Relaxed structures from a DFT study of HCl adsorbed on α-cristobalite SiO2(101) with 4.9 Si-H per nm²

They can include metastable forms and reference structures, such as a clean host or a free molecule. Learned potentials proposed many of the starting structures, and made any amorphous part.

A slab (ClH17O56Si32), relaxed in r2SCAN+rVV10 with the first 40 atoms held:
106
Lattice="12.8567 0 0 -2.0524 12.6918 0 0 0 25" pbc="T T F"
H 7.08 2.814 5
H 3.353 5.987 5
H -0.375 9.16 5
H 8.755 12.333 5
H 1.73 0.184 5.474
H 10.859 3.357 5.474
H 7.132 6.53 5.474
H 3.405 9.703 5.474
O 5.86 1.102 6.332
O 2.133 4.275 6.332
O 11.262 7.448 6.332
O 7.535 10.621 6.332
Si 6.589 2.542 6.355
Si 2.862 5.715 6.355
Si -0.866 8.888 6.355
Si 8.264 12.061 6.355
Si 2.254 0.294 6.843
O 9.267 0.518 6.773
Si 11.383 3.467 6.843
O 5.539 3.691 6.773
Si 7.656 6.64 6.843
O 1.812 6.864 6.773
Si 3.929 9.813 6.843
O 10.941 10.037 6.773
O 0 2.816 6.898
O 9.129 5.989 6.898
O 5.402 9.162 6.898
O 1.675 12.335 6.898
Si 5.232 0.017 7.345
O 2.383 1.84 7.29
Si 1.505 3.19 7.345
O 11.512 5.013 7.29
Si 10.634 6.363 7.345
O 7.785 8.186 7.29
Si 6.907 9.536 7.345
O 4.058 11.358 7.29
O 7.806 2.577 7.414
O 4.078 5.75 7.414
O 0.351 8.923 7.414
O 9.48 12.096 7.414
Si 9.104 1.719 7.845
Si 5.377 4.892 7.845
Si 1.649 8.065 7.843
Si 10.778 11.238 7.845
O 10.408 2.674 7.865
O 6.681 5.846 7.864
O 2.953 9.018 7.867
O -0.774 12.191 7.865
O 5.261 0.642 8.836
O 1.541 3.817 8.834
O 10.667 6.994 8.833
O 6.943 10.165 8.834
O 8.903 1.124 9.33
O 5.174 4.301 9.33
O 1.443 7.471 9.332
O 10.575 10.643 9.33
Si 4.705 0.362 10.324
O 0.245 2.1 10.327
Si 0.992 3.532 10.322
O 9.402 5.274 10.345
Si 10.125 6.717 10.325
O 5.655 8.437 10.312
Si 6.387 9.878 10.32
O 1.913 11.615 10.322
O 3.657 1.513 10.748
O -0.058 4.69 10.734
O 5.337 11.029 10.74
Si 9.516 1.268 10.818
Si 5.795 4.441 10.817
Si 2.074 7.624 10.809
O 9.077 7.865 10.752
Si -1.67 10.793 10.818
O 10.986 0.605 10.887
O 7.271 3.788 10.869
O 3.54 6.964 10.887
O -0.202 10.123 10.889
O -1.518 12.344 11.249
Si 12.492 0.995 11.343
O 9.665 2.819 11.255
Si 8.771 4.166 11.346
O 5.936 5.991 11.257
Si 5.051 7.342 11.346
O 2.195 9.167 11.261
Si 1.301 10.518 11.343
O 5.916 0.39 11.395
O 2.201 3.577 11.393
O 11.354 6.77 11.38
O 7.593 9.914 11.396
O 8.531 0.495 11.833
Si 3.506 2.716 11.835
O 4.825 3.649 11.828
Si -0.222 5.884 11.816
O 1.117 6.815 11.847
Si 8.903 9.066 11.833
O 10.204 10.027 11.841
Si 5.174 12.229 11.825
H 12.521 1.51 12.719
H 8.789 4.674 12.726
H 5.088 7.878 12.712
H 1.332 11.035 12.719
H 3.314 2.179 13.184
H -0.408 5.36 13.172
H 8.717 8.534 13.186
H 4.99 11.696 13.177
H 2.293 6.074 13.281
Cl 3.071 5.614 14.204
